Relaxed surfaces of LaNi2As2 (I4/mmm)

Miller indices refer to the conventional cell with roughly a = 4.2 Å, c = 9.9 Å. A slab's termination, or an adsorbate's site, needn't be the most stable one. Unless it was free, the lattice is the bulk crystal's, which may come from another functional.

A (103) slab (12 As, 6 La and 12 Ni atoms), relaxed in r2SCAN with the first 10 atoms held:
30
Lattice="4.1085 0 0 -2.0543 8.024 0 0 0 30.1111" pbc="T T F"
Ni 0 3.358 13.082
As 0 1.041 13.511
La 0 6.581 13.74
As 2.054 4.098 13.969
Ni 2.054 1.781 14.398
Ni 0 0.203 15.713
As 2.054 5.91 16.142
La 0 3.426 16.371
As 2.054 0.942 16.6
Ni 0 6.649 17.029
As 0 7.326 8.318
Ni 2.054 1.666 8.384
As 0 2.652 8.447
La 2.054 5.043 8.605
Ni 0 0.261 8.899
Ni -0.001 6.446 10.602
As -0.001 4.157 10.881
La 2.054 1.717 11.095
As 2.053 7.346 11.18
Ni 2.053 4.998 11.733
Ni 2.055 5.01 18.378
As 2.055 2.662 18.931
La 0 0.267 19.016
As 0.001 5.851 19.23
Ni 0.001 3.561 19.509
Ni 2.054 1.723 21.212
La 2.055 4.964 21.506
Ni 0 0.318 21.727
As 0 7.355 21.664
As 0 2.682 21.793

A (105) slab (24 As, 12 La and 24 Ni atoms), relaxed in r2SCAN:
60
Lattice="8.2171 0 0 -2.0543 11.485 0 0 0 26.6694" pbc="T T F"
La 0.001 0.331 8.082
As 2.081 2.422 8.357
As 6.139 2.42 8.356
Ni 2.061 4.676 8.922
Ni 6.159 4.674 8.919
Ni 4.11 3.215 9.141
Ni 0.003 3.191 9.181
As 0 5.602 9.154
As 4.111 5.619 9.16
As 0.009 10.217 9.734
As 4.103 10.211 9.741
La 2.053 7.864 9.773
La 6.165 7.865 9.804
Ni 2.051 0.964 10.256
Ni 6.16 0.96 10.252
Ni 2.056 10.773 10.929
Ni 6.163 10.792 10.969
As -0.003 1.708 11.106
As 4.107 1.713 11.054
La 2.051 4.126 11.581
La 6.166 4.122 11.576
As 0.01 6.747 11.816
As 4.098 6.727 11.829
Ni 0.021 9.189 11.832
Ni 4.087 9.176 11.837
Ni 2.052 7.047 12.909
Ni 6.164 6.967 12.89
As 6.163 9.395 12.912
As 2.054 9.488 12.962
La 2.045 0.464 13.336
La 6.172 0.46 13.334
As 4.109 2.921 13.707
As 0 3.013 13.757
Ni -0.001 5.442 13.779
Ni 4.111 5.361 13.761
Ni 2.076 3.233 14.832
Ni 6.142 3.219 14.837
As 2.065 5.682 14.84
As 6.153 5.662 14.853
La -0.003 8.287 15.094
La 4.112 8.283 15.088
As 2.056 10.695 15.615
As 6.166 10.7 15.563
Ni 0 1.616 15.7
Ni 4.107 1.636 15.741
Ni 0.003 11.449 16.417
Ni 4.112 11.445 16.413
As 2.06 2.198 16.929
As 6.154 2.192 16.935
La -0.002 4.544 16.865
La 4.11 4.544 16.897
As 2.052 6.79 17.51
As 6.163 6.807 17.516
Ni 2.053 9.194 17.528
Ni 6.16 9.218 17.488
Ni 4.102 7.732 17.748
Ni 0.004 7.735 17.75
As 0.024 9.988 18.313
As 4.081 9.987 18.312
La -0.001 0.593 18.587

A (102) slab (14 As, 7 La and 14 Ni atoms), relaxed in r2SCAN:
35
Lattice="4.1085 0 0 0 13.1583 0 0 0 26.7087" pbc="T T F"
As 0 5.274 7.862
La 2.054 2.884 8.647
Ni 2.054 5.786 8.736
As 0 0.528 9.008
Ni 2.054 12.706 9.139
As 2.054 10.357 9.407
Ni 0 11.394 9.888
La 0 8.09 10.009
Ni 0 4.822 10.195
As 2.054 5.646 10.986
As 0 2.552 11.063
La 2.054 0.172 11.779
Ni 2.054 3.408 11.781
Ni 2.054 9.992 11.775
As 0 10.965 12.288
As 2.054 7.845 12.598
Ni 0 8.8 13.259
Ni 0 2.122 13.45
La 0 5.461 13.354
As 2.054 3.078 14.111
As 0 13.115 14.42
Ni 2.054 0.93 14.934
Ni 2.054 7.514 14.927
La 2.054 10.751 14.93
As 0 8.371 15.646
As 2.054 5.276 15.723
Ni 0 6.101 16.513
La 0 2.832 16.699
Ni 0 12.687 16.821
As 2.054 0.565 17.302
Ni 2.054 11.375 17.57
As 0 10.395 17.701
Ni 2.054 5.136 17.972
La 2.054 8.039 18.061
As 0 5.648 18.847

A (001) slab (12 As, 6 La and 12 Ni atoms), relaxed in r2SCAN:
30
Lattice="4.1085 0 0 0 8.2171 0 0 0 31.0558" pbc="T T F"
La 0 8.216 8.251
As 2.054 2.063 9.183
As 2.054 6.148 9.182
Ni 0 2.077 10.378
Ni 2.054 4.106 10.36
Ni 0 6.148 10.383
Ni 2.054 8.215 10.445
As 0 4.111 11.543
As 0 0.004 11.563
La 2.054 2.056 12.952
La 2.054 6.162 12.959
As 0 4.092 14.356
As 0 8.201 14.407
Ni 2.054 0.032 15.529
Ni 0 2.046 15.526
Ni 2.054 4.117 15.53
Ni 0 6.13 15.526
As 2.054 6.178 16.649
As 2.054 2.071 16.7
La 0 0.001 18.097
La 0 4.107 18.103
As 2.054 2.052 19.513
As 2.054 6.159 19.493
Ni 0 6.165 20.611
Ni 2.054 0.015 20.673
Ni 0 2.057 20.696
Ni 2.054 4.086 20.678
As 0 0.015 21.873
As 0 4.1 21.873
La 2.054 6.164 22.805
